Relaxed surfaces of U2Zr6P9 (P-31m)

Miller indices refer to the conventional cell with roughly a = 6.5 Å, c = 9.5 Å. A slab's termination, or an adsorbate's site, needn't be the most stable one. Unless it was free, the lattice is the bulk crystal's, which may come from another functional.

A (2-1-12) slab (36 P, 8 U and 24 Zr atoms, net moment 19.2 μB), relaxed in r2SCAN:
68
Lattice="11.3095 0 0 0 11.4944 0 0 0 23.6368" pbc="T T F"
P 5.655 5.765 7.421
P 1.913 5.691 7.627
P 9.396 5.691 7.627
P 5.655 2.04 7.721
P 1.902 2.053 7.725
P 9.408 2.053 7.725
U 3.703 7.789 7.744
U 7.607 7.789 7.744
P 5.655 9.832 7.731
P 1.903 9.893 7.767
P 9.406 9.893 7.767
Zr 0 3.886 7.908
Zr 3.8 3.893 7.95
Zr 7.51 3.893 7.95
Zr 0 0.223 8.041
Zr 3.78 0.225 8.045
Zr 7.53 0.225 8.045
P 0 3.926 10.448
U 1.884 5.979 10.449
U 9.426 5.979 10.449
P 0 7.973 10.444
P 0 0.208 10.534
P 3.771 0.195 10.537
P 7.539 0.195 10.537
Zr 1.86 2.023 10.514
Zr 9.449 2.023 10.514
Zr 5.655 2.071 10.483
P 3.798 3.936 10.456
P 7.512 3.936 10.456
P 3.787 7.94 10.472
P 7.523 7.94 10.472
Zr 5.655 9.81 10.526
Zr 1.832 9.851 10.478
Zr 9.477 9.851 10.478
Zr 0 0.196 13.111
Zr 3.794 7.984 13.123
Zr 7.515 7.984 13.123
P 1.884 9.812 13.099
P 5.655 9.799 13.103
P 9.425 9.812 13.099
Zr 3.823 0.156 13.159
Zr 7.487 0.156 13.159
P 5.655 2.034 13.193
P 1.868 2.067 13.165
P 9.441 2.067 13.165
U 3.771 4.027 13.188
U 7.539 4.027 13.188
P 1.857 6.071 13.181
P 5.655 6.08 13.189
P 9.453 6.071 13.181
Zr 0 7.936 13.154
Zr 1.875 9.782 15.592
Zr 5.655 9.784 15.595
Zr 9.434 9.782 15.592
Zr 1.855 6.114 15.687
Zr 5.655 6.121 15.729
Zr 9.454 6.114 15.687
P 3.752 0.113 15.87
P 7.558 0.113 15.87
P 0 0.174 15.906
U 1.952 2.217 15.893
U 9.358 2.217 15.893
P 0 7.966 15.916
P 3.753 7.954 15.911
P 7.557 7.954 15.911
P 3.741 4.315 16.009
P 7.568 4.315 16.009
P 0 4.242 16.216
